Relaxed surfaces of MoWSe4 (P-6m2)

Miller indices refer to the conventional cell with roughly a = 3.2 Å, c = 12.7 Å. A slab's termination, or an adsorbate's site, needn't be the most stable one. Unless it was free, the lattice is the bulk crystal's, which may come from another functional.

A (0001) slab (1 Mo, 4 Se and 1 W atoms), relaxed in r2SCAN+rVV10 with the first 2 atoms held:
6
Lattice="3.306 0 0 -1.653 2.8631 0 0 0 24.7014" pbc="T T F"
Se 0 1.909 10.683
Se 1.653 0.954 14.006
Se 0 1.909 7.37
Mo 0 0 9.027
W 0 0 15.669
Se 1.653 0.954 17.331

A (11-28) slab (20 Mo, 80 Se and 20 W atoms), relaxed in r2SCAN+rVV10:
120
Lattice="11.4523 0 0 0 18.7441 0 0 0 26.458" pbc="T T F"
Se 9.271 5.501 6.933
Se 2.163 14.785 6.865
Se 7.821 14.431 7.247
Se 3.632 5.112 7.326
Se 10.541 11.691 7.326
Se 0.907 2.395 7.358
Se 6.684 3.13 7.549
Se 4.753 12.455 7.491
Mo 0.282 13.747 7.803
W 11.141 4.439 7.871
Se 9.547 1.213 8.525
Se 3.795 1.303 8.504
Se 1.905 10.549 8.481
Se 7.661 10.628 8.483
Mo 2.403 12.92 8.621
Mo 8.693 12.905 8.631
W 2.744 3.571 8.701
W 9.027 3.579 8.699
Se 4.741 14.066 9.177
Se 6.695 4.732 9.262
Se 0.958 0.029 9.748
Se 6.653 0.117 9.695
Se 10.503 9.366 9.74
Se 4.81 9.462 9.679
W 11.445 2.35 9.847
W 5.638 2.409 9.817
Mo 0.011 11.686 9.801
Mo 5.813 11.758 9.758
Se 0.906 4.837 9.931
Se 10.546 14.164 9.865
W 2.839 1.26 10.906
W 8.559 1.265 10.9
Se 1.957 8.267 10.879
Se 7.647 8.259 10.882
Mo 2.905 10.625 10.857
Mo 8.622 10.6 10.882
Se 7.666 12.999 10.904
Se 3.811 17.656 10.88
Se 9.507 17.652 10.881
Se 3.79 3.659 10.97
Se 1.891 12.99 10.978
Se 9.561 3.626 11.055
Se 4.803 7.08 12.05
Mo 5.732 9.433 12.048
Se 4.802 11.793 12.042
Se 0.946 16.462 12.038
Se 6.654 16.459 12.031
W 11.438 0.048 12.079
W 5.729 0.073 12.063
Se 6.66 2.433 12.1
Se 10.51 7.081 12.057
Mo 0.021 9.406 12.065
Se 10.505 11.723 12.112
Se 0.957 2.369 12.163
Se 7.643 5.911 13.233
Mo 2.903 8.249 13.229
Mo 8.599 8.249 13.229
Se 1.95 10.582 13.206
Se 7.643 10.586 13.225
Se 3.814 15.28 13.203
Se 9.513 15.287 13.207
W 2.856 17.621 13.229
W 8.555 17.621 13.229
Se 3.814 1.217 13.255
Se 9.513 1.21 13.251
Se 1.95 5.915 13.252
Se 10.505 4.774 14.346
Se 0.957 14.128 14.295
Se 0.946 0.035 14.42
Se 6.654 0.038 14.427
Se 4.802 4.704 14.416
Mo 0.021 7.091 14.393
Mo 5.732 7.065 14.41
Se 4.803 9.417 14.408
Se 10.51 9.416 14.401
Se 6.66 14.064 14.358
W 5.729 16.424 14.395
W 11.438 16.449 14.379
Se 9.561 12.871 15.403
Se 1.891 3.507 15.48
Se 3.79 12.838 15.488
Se 7.666 3.498 15.554
Mo 2.905 5.873 15.601
Mo 8.622 5.897 15.576
Se 1.957 8.23 15.579
Se 7.647 8.238 15.576
W 2.839 15.237 15.552
W 8.559 15.232 15.558
Se 3.811 17.585 15.578
Se 9.507 17.589 15.577
Se 0.906 11.66 16.527
Se 10.546 2.333 16.593
W 5.638 14.088 16.641
W 11.445 14.147 16.611
Mo 5.813 4.739 16.7
Mo 0.011 4.811 16.657
Se 10.503 7.131 16.718
Se 0.958 16.468 16.71
Se 4.81 7.035 16.779
Se 6.653 16.38 16.763
Se 6.695 11.765 17.196
Se 4.741 2.431 17.281
Mo 2.403 3.577 17.837
Mo 8.693 3.592 17.827
W 2.744 12.926 17.757
W 9.027 12.918 17.759
Se 9.547 15.284 17.933
Se 1.905 5.948 17.977
Se 7.661 5.869 17.975
Se 3.795 15.194 17.954
W 11.141 12.058 18.587
Mo 0.282 2.75 18.655
Se 6.684 13.367 18.909
Se 4.753 4.042 18.967
Se 10.541 4.806 19.132
Se 3.632 11.385 19.132
Se 0.907 14.102 19.1
Se 7.821 2.066 19.211
Se 9.271 10.996 19.525
Se 2.163 1.712 19.593

A (10-14) slab (12 Mo, 48 Se and 12 W atoms), relaxed in r2SCAN+rVV10 with the first 26 atoms held:
72
Lattice="6.612 0 0 0 17.5392 0 0 0 27.7509" pbc="T T F"
Se 0 10.053 11.712
Se 3.306 10.053 11.712
Se 1.653 14.432 11.707
Se 4.959 14.432 11.707
W 1.653 3.161 12.071
W 4.959 3.161 12.071
Mo 1.653 11.931 12.071
Mo 4.959 11.931 12.071
Se 1.653 0.656 12.431
Se 4.959 0.656 12.431
Se 0 5.044 12.434
Se 3.306 5.044 12.434
Se 1.653 8.184 13.881
Se 4.959 8.184 13.881
Se 0 12.562 13.875
Se 3.306 12.562 13.875
W 0 1.292 14.239
W 3.306 1.292 14.239
Mo 0 10.061 14.239
Mo 3.306 10.061 14.239
Se 1.653 3.174 14.602
Se 4.959 3.174 14.602
Se 0 16.325 14.599
Se 3.306 16.325 14.599
Se 1.653 10.693 16.044
Se 4.959 10.693 16.044
Se 1.653 17.197 6.154
Se 0 8.487 7.19
Se 3.306 8.487 7.19
Se 0.015 13.81 7.328
Se 3.291 13.81 7.328
Mo 1.653 15.651 7.81
Mo 4.959 15.565 7.896
Se 1.653 4.45 8.039
Se 4.959 4.45 8.039
W 1.653 6.888 8.018
W 4.959 6.888 8.017
Se 1.653 11.92 9.543
Se 4.959 11.935 9.538
Se 0.01 16.361 9.561
Se 3.296 16.361 9.561
W 0 5.065 9.904
W 3.306 5.065 9.904
Mo 0.019 13.81 9.898
Mo 3.287 13.81 9.898
Se 0 2.552 10.245
Se 3.306 2.552 10.245
Se 1.653 7.009 10.384
Se 4.959 7.01 10.383
Se 0.002 6.291 16.034
Se 3.304 6.291 16.034
Mo 1.653 8.204 16.387
Mo 4.959 8.171 16.413
W 1.653 16.947 16.416
W 4.959 16.957 16.393
Se 1.653 14.35 16.658
Se 3.312 1.296 16.773
Se 6.606 1.296 16.773
Se 4.959 14.408 16.801
Se 1.653 4.419 18.16
Se 3.311 8.777 18.234
Se 6.606 8.777 18.234
W 0.142 15.142 18.444
W 3.164 15.142 18.444
Mo 0.024 6.289 18.507
Mo 3.282 6.289 18.507
Se 4.959 16.871 18.974
Se 1.653 17.021 19.025
Se 4.959 4.894 19.568
Se 0.238 13.559 20.123
Se 3.068 13.559 20.123
Se 1.653 6.856 20.303

A (10-14) slab (12 Mo, 48 Se and 12 W atoms), relaxed in r2SCAN+rVV10 with the first 26 atoms held:
72
Lattice="6.612 0 0 0 17.5392 0 0 0 27.7509" pbc="T T F"
Se 0 10.053 11.712
Se 3.306 10.053 11.712
Se 1.653 14.432 11.707
Se 4.959 14.432 11.707
W 1.653 3.161 12.071
W 4.959 3.161 12.071
Mo 1.653 11.931 12.071
Mo 4.959 11.931 12.071
Se 1.653 0.656 12.431
Se 4.959 0.656 12.431
Se 0 5.044 12.434
Se 3.306 5.044 12.434
Se 1.653 8.184 13.881
Se 4.959 8.184 13.881
Se 0 12.562 13.875
Se 3.306 12.562 13.875
W 0 1.292 14.239
W 3.306 1.292 14.239
Mo 0 10.061 14.239
Mo 3.306 10.061 14.239
Se 1.653 3.174 14.602
Se 4.959 3.174 14.602
Se 0 16.325 14.599
Se 3.306 16.325 14.599
Se 1.653 10.693 16.044
Se 4.959 10.693 16.044
Se 1.653 17.188 6.161
Se 0 8.5 7.212
Se 3.306 8.5 7.212
Se 0.012 13.807 7.327
Se 3.294 13.807 7.327
Mo 1.653 15.643 7.818
Mo 4.959 15.566 7.895
Se 1.653 4.45 8.039
Se 4.959 4.45 8.039
W 1.653 6.889 8.014
W 4.959 6.89 8.014
Se 1.653 11.921 9.544
Se 4.959 11.932 9.538
Se 0.007 16.361 9.563
Se 3.299 16.361 9.563
W 0 5.063 9.903
W 3.306 5.063 9.903
Mo 0.015 13.81 9.898
Mo 3.291 13.81 9.898
Se 0 2.551 10.245
Se 3.306 2.551 10.245
Se 1.653 7.008 10.38
Se 4.959 7.008 10.38
Se 0 6.29 16.033
Se 3.306 6.29 16.033
Mo 1.653 8.203 16.388
Mo 4.959 8.171 16.413
W 1.653 16.957 16.407
W 4.959 16.953 16.396
Se 1.653 14.35 16.643
Se 3.316 1.296 16.775
Se 6.602 1.296 16.775
Se 4.959 14.398 16.814
Se 1.653 4.439 18.164
Se 3.312 8.785 18.234
Se 6.606 8.785 18.234
W 0.155 15.135 18.446
W 3.151 15.135 18.446
Mo 0.019 6.303 18.506
Mo 3.287 6.303 18.506
Se 4.959 16.851 18.985
Se 1.653 17.031 19.023
Se 4.959 4.959 19.635
Se 0.091 13.574 20.103
Se 3.215 13.574 20.103
Se 1.653 6.861 20.301

A (10-12) slab (10 Mo, 40 Se and 10 W atoms), relaxed in r2SCAN+rVV10 with the first 18 atoms held:
60
Lattice="6.612 0 0 0 14.4658 0 0 0 27.886" pbc="T T F"
Se 1.653 2.684 12.191
Se 4.959 2.684 12.191
Se 1.653 13.343 12.628
Se 4.959 13.343 12.628
Se 1.653 5.738 13.507
Se 4.959 5.738 13.507
W 0 3.833 13.725
W 3.306 3.833 13.725
Mo 1.653 11.066 13.725
Mo 4.959 11.066 13.725
Se 0 9.167 13.946
Se 3.306 9.167 13.946
Se 0 1.551 14.82
Se 3.306 1.551 14.82
Se 0 12.209 15.258
Se 3.306 12.209 15.258
Se 0 4.604 16.136
Se 3.306 4.604 16.136
Se 0.001 14.127 6.72
Se 4.958 6.045 7.137
Se 1.651 7.401 7.203
Mo 1.42 13.286 8.544
Mo 5.192 13.287 8.544
Se 3.307 11.559 8.566
W 0.275 6.063 8.707
W 3.03 6.068 8.708
Se 0 11.272 8.742
Se 0.023 3.786 9.497
Se 3.282 3.791 9.498
Se 3.306 0.01 9.798
Se 0 0.063 10.132
Se 3.317 6.952 10.913
Se 6.6 6.952 10.91
W 1.652 4.976 11.114
W 4.959 4.971 11.081
Mo 0 12.201 11.089
Mo 3.306 12.227 11.071
Se 1.68 10.32 11.316
Se 4.932 10.321 11.316
W 4.96 2.704 16.341
Mo 0.003 9.947 16.339
W 1.652 2.693 16.368
Mo 3.305 9.922 16.368
Se 4.956 8.018 16.541
Se 1.645 8.01 16.597
Se 1.651 0.298 17.397
Se 4.961 0.401 17.505
Se 1.67 11.075 17.902
Se 4.958 11.019 17.954
W 0.139 1.611 18.848
W 3.168 1.601 18.848
Se 4.955 3.417 18.824
Se 1.661 3.569 18.829
Mo 4.972 8.698 18.913
Mo 1.621 8.806 18.941
Se 6.581 6.875 19.176
Se 3.28 7.613 20.257
Se 0.016 9.823 20.476
Se 0.253 0.632 20.94
Se 3.053 0.628 20.944

A (10-12) slab (10 Mo, 40 Se and 10 W atoms), relaxed in r2SCAN+rVV10 with the first 18 atoms held:
60
Lattice="6.612 0 0 0 14.4658 0 0 0 27.886" pbc="T T F"
Se 1.653 2.684 12.191
Se 4.959 2.684 12.191
Se 1.653 13.343 12.628
Se 4.959 13.343 12.628
Se 1.653 5.738 13.507
Se 4.959 5.738 13.507
W 0 3.833 13.725
W 3.306 3.833 13.725
Mo 1.653 11.066 13.725
Mo 4.959 11.066 13.725
Se 0 9.167 13.946
Se 3.306 9.167 13.946
Se 0 1.551 14.82
Se 3.306 1.551 14.82
Se 0 12.209 15.258
Se 3.306 12.209 15.258
Se 0 4.604 16.136
Se 3.306 4.604 16.136
Se 0.001 14.107 6.732
Se 4.958 6.064 7.142
Se 1.651 7.401 7.194
Se 3.307 11.553 8.563
Mo 1.414 13.276 8.56
Mo 5.199 13.276 8.56
W 0.28 6.064 8.704
W 3.026 6.07 8.706
Se 0 11.252 8.738
Se 0.023 3.787 9.495
Se 3.282 3.793 9.496
Se 3.306 0.014 9.796
Se 0.001 0.077 10.14
Se 6.601 6.95 10.909
Se 3.316 6.951 10.912
W 1.653 4.976 11.114
W 4.959 4.971 11.079
Mo 0 12.205 11.078
Mo 3.306 12.227 11.074
Se 1.68 10.321 11.316
Se 4.932 10.322 11.316
W 4.96 2.702 16.344
Mo 0.001 9.946 16.337
W 1.653 2.699 16.354
Mo 3.305 9.923 16.369
Se 4.953 8.017 16.545
Se 1.646 8.011 16.599
Se 1.652 0.292 17.382
Se 4.962 0.397 17.526
Se 1.668 11.077 17.903
Se 4.958 11.028 17.951
Se 4.957 3.399 18.842
Se 1.661 3.58 18.823
W 0.157 1.605 18.854
W 3.152 1.596 18.855
Mo 4.977 8.715 18.913
Mo 1.625 8.814 18.943
Se 6.586 6.89 19.172
Se 3.288 7.753 20.355
Se 0.016 9.841 20.474
Se 0.091 0.646 20.915
Se 3.223 0.642 20.919
